Relaxed structures from a DFT study of these cases:
- an antiparallel bilayer of HfS2 in AbC AcB stacking; under a vertical pressure of 1 GPa, sites lettered from the bottom, anions in capitals
- an antiparallel bilayer of HfS2 midway between AbC AcB and AbC BaC stacking; under a vertical pressure of 1 GPa, sites lettered from the bottom, anions in capitals
- an antiparallel bilayer of HfS2 in AbC CbA stacking; under a vertical pressure of 1 GPa, sites lettered from the bottom, anions in capitals
- an antiparallel bilayer of HfS2 sliding from AbC AcB to AbC BaC stacking; under a vertical pressure of 1 GPa, sites lettered from the bottom, anions in capitals
- an antiparallel bilayer of HfS2 with its upper layer shifted 1/6 of the cell's long diagonal from AbC CbA stacking; under a vertical pressure of 1 GPa, sites lettered from the bottom, anions in capitals
- an antiparallel bilayer of HfS2 with its upper layer shifted 5/12 of the cell's long diagonal from AbC CbA stacking; under a vertical pressure of 1 GPa, sites lettered from the bottom, anions in capitals

They can include metastable forms, forms that only their symmetry keeps from distorting, and reference structures, such as a clean host or a free molecule. Many lattices were held, and may come from another functional.

A free-standing sheet (2 Hf and 4 S atoms), relaxed in r2SCAN+rVV10 under a vertical pressure of 1 GPa:
6
Lattice="3.1411 -1.8135 0 3.1411 1.8135 0 0 0 23" pbc="T T F"
S 0 0 6.925
Hf 2.094 0 8.358
S 4.188 0 9.79
S 4.188 0 13.21
Hf 2.094 0 14.642
S 0 0 16.075

A free-standing sheet (2 Hf and 4 S atoms), relaxed in r2SCAN+rVV10 with the layers' lateral shift held under a vertical pressure of 1 GPa:
6
Lattice="3.1411 -1.8135 0 3.1411 1.8135 0 0 0 23" pbc="T T F"
S 0.001 0 7.027
Hf 2.097 0 8.46
S 4.183 0 9.893
S 5.24 0 13.107
Hf 3.137 0 14.54
S 1.046 0 15.972

A free-standing sheet (2 Hf and 4 S atoms), relaxed in r2SCAN+rVV10 under a vertical pressure of 1 GPa:
6
Lattice="3.1411 -1.8135 0 3.1411 1.8135 0 0 0 23" pbc="T T F"
S 0 0 7.155
Hf 2.094 0 8.588
S 4.188 0 10.021
S 0 0 12.979
Hf 4.188 0 14.413
S 2.094 0 15.845

A free-standing sheet (2 Hf and 4 S atoms), relaxed in r2SCAN+rVV10 with the layers' lateral shift held under a vertical pressure of 1 GPa:
6
Lattice="3.1411 -1.8135 0 3.1411 1.8135 0 0 0 23" pbc="T T F"
S 6.281 0 7.133
Hf 2.094 0 8.566
S 4.189 0 10
S 0.522 0 13
Hf 4.713 0 14.434
S 2.618 0 15.866

A free-standing sheet (2 Hf and 4 S atoms), relaxed in r2SCAN+rVV10 with the layers' lateral shift held under a vertical pressure of 1 GPa:
6
Lattice="3.1411 -1.8135 0 3.1411 1.8135 0 0 0 23" pbc="T T F"
S 0 0 7.116
Hf 2.095 0 8.549
S 4.188 0 9.982
S 1.047 0 13.018
Hf 5.236 0 14.451
S 3.141 0 15.884

A free-standing sheet (2 Hf and 4 S atoms), relaxed in rev-vdW-DF2 under a vertical pressure of 1 GPa:
6
Lattice="3.1325 -1.8085 0 3.1325 1.8085 0 0 0 24" pbc="T T F"
S 0 0 7.432
Hf 2.088 0 8.881
S 4.177 0 10.329
S 4.177 0 13.671
Hf 2.088 0 15.119
S 0 0 16.568

A free-standing sheet (2 Hf and 4 S atoms), relaxed in rev-vdW-DF2 with the layers' lateral shift held under a vertical pressure of 1 GPa:
6
Lattice="3.1325 -1.8085 0 3.1325 1.8085 0 0 0 24" pbc="T T F"
S 0.001 0 7.53
Hf 2.092 0 8.978
S 4.172 0 10.427
S 5.226 0 13.573
Hf 3.128 0 15.022
S 1.043 0 16.47

A free-standing sheet (2 Hf and 4 S atoms), relaxed in rev-vdW-DF2 under a vertical pressure of 1 GPa:
6
Lattice="3.1325 -1.8085 0 3.1325 1.8085 0 0 0 24" pbc="T T F"
S 0 0 7.656
Hf 2.088 0 9.105
S 4.177 0 10.555
S 0 0 13.445
Hf 4.177 0 14.896
S 2.088 0 16.343

A free-standing sheet (2 Hf and 4 S atoms), relaxed in rev-vdW-DF2 with the layers' lateral shift held under a vertical pressure of 1 GPa:
6
Lattice="3.1325 -1.8085 0 3.1325 1.8085 0 0 0 24" pbc="T T F"
S 6.264 0 7.633
Hf 2.088 0 9.082
S 4.178 0 10.533
S 0.52 0 13.467
Hf 4.701 0 14.918
S 2.61 0 16.366

A free-standing sheet (2 Hf and 4 S atoms), relaxed in rev-vdW-DF2 with the layers' lateral shift held under a vertical pressure of 1 GPa:
6
Lattice="3.1325 -1.8085 0 3.1325 1.8085 0 0 0 24" pbc="T T F"
S 0 0 7.615
Hf 2.089 0 9.064
S 4.176 0 10.514
S 1.044 0 13.486
Hf 5.222 0 14.936
S 3.132 0 16.385

A free-standing sheet (2 Hf and 4 S atoms), relaxed in optB86b-vdW under a vertical pressure of 1 GPa:
6
Lattice="3.1285 -1.8062 0 3.1285 1.8062 0 0 0 24" pbc="T T F"
S 0 0 7.427
Hf 2.086 0 8.878
S 4.171 0 10.328
S 4.171 0 13.672
Hf 2.086 0 15.122
S 0 0 16.573

A free-standing sheet (2 Hf and 4 S atoms), relaxed in optB86b-vdW with the layers' lateral shift held under a vertical pressure of 1 GPa:
6
Lattice="3.1285 -1.8062 0 3.1285 1.8062 0 0 0 24" pbc="T T F"
S 0.001 0 7.524
Hf 2.089 0 8.974
S 4.167 0 10.426
S 5.219 0 13.574
Hf 3.124 0 15.026
S 1.042 0 16.476

A free-standing sheet (2 Hf and 4 S atoms), relaxed in optB86b-vdW under a vertical pressure of 1 GPa:
6
Lattice="3.1285 -1.8062 0 3.1285 1.8062 0 0 0 24" pbc="T T F"
S 0 0 7.65
Hf 2.086 0 9.1
S 4.171 0 10.553
S 0 0 13.447
Hf 4.171 0 14.9
S 2.086 0 16.35

A free-standing sheet (2 Hf and 4 S atoms), relaxed in optB86b-vdW with the layers' lateral shift held under a vertical pressure of 1 GPa:
6
Lattice="3.1285 -1.8062 0 3.1285 1.8062 0 0 0 24" pbc="T T F"
S 6.256 0 7.626
Hf 2.085 0 9.077
S 4.172 0 10.53
S 0.519 0 13.471
Hf 4.695 0 14.923
S 2.607 0 16.373

A free-standing sheet (2 Hf and 4 S atoms), relaxed in optB86b-vdW with the layers' lateral shift held under a vertical pressure of 1 GPa:
6
Lattice="3.1285 -1.8062 0 3.1285 1.8062 0 0 0 24" pbc="T T F"
S 0 0 7.609
Hf 2.087 0 9.06
S 4.171 0 10.512
S 1.042 0 13.488
Hf 5.215 0 14.94
S 3.128 0 16.391

A free-standing sheet (2 Hf and 4 S atoms), relaxed in LDA under a vertical pressure of 1 GPa:
6
Lattice="3.0868 -1.7822 0 3.0868 1.7822 0 0 0 23" pbc="T T F"
S 0 0 7.014
Hf 2.058 0 8.452
S 4.116 0 9.89
S 4.116 0 13.11
Hf 2.058 0 14.548
S 0 0 15.986

A free-standing sheet (2 Hf and 4 S atoms), relaxed in LDA with the layers' lateral shift held under a vertical pressure of 1 GPa:
6
Lattice="3.0868 -1.7822 0 3.0868 1.7822 0 0 0 23" pbc="T T F"
S 0 0 7.108
Hf 2.061 0 8.545
S 4.113 0 9.985
S 5.149 0 13.015
Hf 3.083 0 14.455
S 1.029 0 15.892

A free-standing sheet (2 Hf and 4 S atoms), relaxed in LDA under a vertical pressure of 1 GPa:
6
Lattice="3.0868 -1.7822 0 3.0868 1.7822 0 0 0 23" pbc="T T F"
S 0 0 7.233
Hf 2.058 0 8.67
S 4.116 0 10.113
S 0 0 12.888
Hf 4.116 0 14.33
S 2.058 0 15.767

A free-standing sheet (2 Hf and 4 S atoms), relaxed in LDA with the layers' lateral shift held under a vertical pressure of 1 GPa:
6
Lattice="3.0868 -1.7822 0 3.0868 1.7822 0 0 0 23" pbc="T T F"
S 6.173 0 7.21
Hf 2.058 0 8.648
S 4.116 0 10.09
S 0.512 0 12.91
Hf 4.633 0 14.352
S 2.572 0 15.789

A free-standing sheet (2 Hf and 4 S atoms), relaxed in LDA with the layers' lateral shift held under a vertical pressure of 1 GPa:
6
Lattice="3.0868 -1.7822 0 3.0868 1.7822 0 0 0 23" pbc="T T F"
S 6.173 0 7.194
Hf 2.06 0 8.631
S 4.115 0 10.073
S 1.028 0 12.927
Hf 5.147 0 14.369
S 3.086 0 15.806

A free-standing sheet (2 Hf and 4 S atoms), relaxed in r2SCAN+rVV10 with the layers' lateral shift held under a vertical pressure of 1 GPa:
6
Lattice="3.1411 -1.8135 0 3.1411 1.8135 0 0 0 23" pbc="T T F"
S 3.141 1.811 7.08
Hf 2.095 -0.002 8.513
S 4.188 0.004 9.946
S 1.047 0.449 13.054
Hf 5.236 0.455 14.487
S 3.141 0.456 15.92
